Relaxed structures from a DFT study of C on Al's site next to Cl on O's site in Al2O3 (R-3c)

They can include metastable forms, forms that only their symmetry keeps from distorting, and reference structures, such as a clean host or a free molecule. Many lattices were held, and may come from another functional. Learned potentials proposed many of the starting structures, and made any amorphous part.

A supercell with the defect (75 Al, 1 C, 1 Cl and 113 O atoms, charge +2), relaxed in r2SCAN:
190
Lattice="4.7596 10.9917 -4.3321 7.1393 -9.6178 -4.3321 -11.8989 -1.374 -4.3321" pbc="T T T"
Al 0.014 -0.04 -11.083
Al 0.013 -2.735 -10.564
Al -2.388 1.349 -10.552
Al 2.396 1.371 -10.591
O -3.115 -5.373 -9.765
O 1.678 -2.87 -9.751
Cl -3.044 -2.543 -9.757
O 4.044 -1.257 -9.759
O -0.554 -1.249 -9.797
O 6.241 0.001 -9.798
O -3.434 0.14 -9.8
O 4.054 1.275 -9.758
O -3.112 2.879 -9.751
O -3.097 5.382 -9.756
O -0.929 -4.13 -9.715
O 1.532 0.021 -9.745
O -0.735 1.242 -9.725
O 1.653 2.849 -9.746
O -0.917 4.099 -9.742
Al -4.778 -5.504 -8.92
Al 0.018 -5.502 -8.907
Al 2.396 -1.376 -8.92
Al 7.126 -1.381 -8.949
Al -0.004 2.71 -8.904
Al -4.763 2.768 -8.922
Al 4.754 2.766 -8.9
Al -2.383 6.848 -8.909
Al 0.026 -0.07 -8.533
Al -4.733 0.072 -8.535
Al -4.75 -8.256 -8.41
Al -2.367 -4.237 -8.43
Al 2.364 -4.112 -8.429
Al 4.738 0.027 -8.442
Al -2.38 4.1 -8.426
Al 2.364 4.098 -8.417
Al -4.734 8.244 -8.425
Al 9.505 0.002 -8.298
O -3.83 -9.63 -7.582
O -6.399 -8.358 -7.582
O -1.641 -8.355 -7.58
O -4.017 -6.753 -7.589
O 0.725 -6.741 -7.58
O -6.198 -5.491 -7.584
O -1.456 -5.498 -7.553
O 3.294 -5.486 -7.586
O -3.988 -4.216 -7.57
O 0.696 -4.195 -7.571
O 5.482 -4.243 -7.584
O -6.341 -2.631 -7.574
O 3.092 -2.636 -7.579
O 7.845 -2.638 -7.608
C -2.36 -1.358 -7.552
O 0.913 -1.367 -7.552
O 5.618 -1.391 -7.629
O 10.457 -1.405 -7.609
O -1.723 -0.237 -7.579
O -6.351 -0.114 -7.581
O 3.111 -0.111 -7.577
O 7.793 -0.096 -7.635
O 0.695 1.436 -7.58
O -4.03 1.476 -7.557
O 5.48 1.5 -7.597
O 10.239 1.489 -7.57
O -1.482 2.702 -7.568
O 3.285 2.747 -7.579
O -6.218 2.754 -7.577
O 8.05 2.786 -7.634
O -4.033 4.009 -7.581
O 0.718 3.983 -7.576
O 5.471 4.031 -7.594
O -6.414 5.597 -7.579
O -1.649 5.59 -7.588
O 3.106 5.633 -7.585
O -3.823 6.866 -7.588
O -6.379 8.123 -7.63
O -1.64 8.124 -7.582
O -4.003 9.733 -7.594
O -1.707 -2.48 -7.504
O -3.658 -1.349 -7.509
O 0.935 6.842 -7.547
Al 9.532 -2.819 -6.849
Al -7.123 1.367 -6.751
Al 7.142 1.441 -6.765
Al -7.139 -6.883 -6.741
Al -2.379 -6.892 -6.722
Al 2.372 -6.84 -6.731
Al -4.721 -2.784 -6.667
Al 4.716 -2.784 -6.745
Al 0.037 -2.701 -6.664
Al -2.428 1.374 -6.677
Al 2.361 1.367 -6.749
Al -4.757 5.502 -6.745
Al -0.019 5.46 -6.733
Al 4.766 5.503 -6.738
Al -2.372 9.612 -6.746
Al 6.927 -1.336 -6.366
Al -4.765 -5.534 -6.257
Al 4.759 -5.5 -6.255
Al -7.103 -1.376 -6.262
Al 2.405 -1.358 -6.261
Al -9.518 2.718 -6.257
Al -0.019 2.723 -6.265
Al -4.774 2.768 -6.269
Al 4.731 2.761 -6.261
Al -2.385 6.862 -6.26
Al 7.155 6.873 -6.255
Al 2.361 -9.556 -6.223
Al 0.002 -5.481 -6.25
Al 2.351 6.82 -6.226
O 4.011 -9.726 -5.393
O 6.399 -8.158 -5.436
O 1.63 -8.098 -5.42
O -0.93 -6.855 -5.408
O 3.835 -6.858 -5.427
O -3.12 -5.63 -5.41
O 1.649 -5.581 -5.417
O 6.412 -5.618 -5.416
O -5.467 -4.032 -5.403
O -0.737 -3.978 -5.42
O 4.037 -4.01 -5.419
O -8.026 -2.751 -5.421
O 1.474 -2.728 -5.392
O 6.208 -2.747 -5.434
O -10.203 -1.479 -5.415
O -5.442 -1.493 -5.419
O 4.045 -1.481 -5.41
O -7.84 0.112 -5.417
O 1.673 0.11 -5.404
O 6.364 0.138 -5.429
O -0.947 1.343 -5.418
O -10.44 1.36 -5.413
O -5.689 1.399 -5.412
O 3.827 1.385 -5.412
O -7.877 2.642 -5.41
O -3.127 2.636 -5.396
O 1.63 2.618 -5.412
O 6.34 2.701 -5.417
O -5.49 4.239 -5.409
O -0.74 4.213 -5.414
O 4.01 4.251 -5.427
O -3.299 5.496 -5.419
O 1.446 5.467 -5.403
O 6.209 5.514 -5.418
O -0.732 6.745 -5.429
O 4.02 6.785 -5.446
O 1.664 8.333 -5.398
O 6.432 8.356 -5.426
O 3.853 9.637 -5.39
O -3.287 -2.788 -5.337
O -0.697 -1.459 -5.332
O -3.135 0.122 -5.342
Al -2.376 -1.375 -4.655
Al -2.372 -4.203 -4.571
Al 2.406 -4.118 -4.568
Al -9.496 -0.002 -4.566
Al -4.821 0.04 -4.577
Al 0.066 0.043 -4.566
Al 4.762 0.024 -4.568
Al -2.393 4.139 -4.576
Al 2.373 4.095 -4.579
Al 4.788 8.243 -4.563
Al 4.752 -8.223 -4.549
Al 2.369 -6.846 -4.095
Al -4.78 -2.818 -4.059
Al 0.078 -2.733 -4.052
Al 4.78 -2.729 -4.087
Al -7.145 1.39 -4.094
Al -2.419 1.432 -4.061
Al 2.401 1.371 -4.093
Al -0.012 5.477 -4.094
Al 4.772 5.489 -4.102
O 3.11 -5.37 -3.254
O 3.129 -2.85 -3.254
O -1.673 -2.723 -3.329
O -3.889 -1.31 -3.335
O -1.56 -0.092 -3.331
O -6.187 -0.011 -3.26
O 3.12 5.352 -3.27
O 0.928 -4.113 -3.245
O 0.749 -1.239 -3.211
O 3.335 0.003 -3.247
O 0.709 1.25 -3.247
O -4.05 1.264 -3.219
O 3.113 2.846 -3.247
O -1.651 2.857 -3.243
O 0.923 4.112 -3.241
Al 2.422 -1.373 -2.396
Al -0.004 2.746 -2.395
Al -2.371 -1.369 -2.17
Al 0.065 -0.007 -1.88
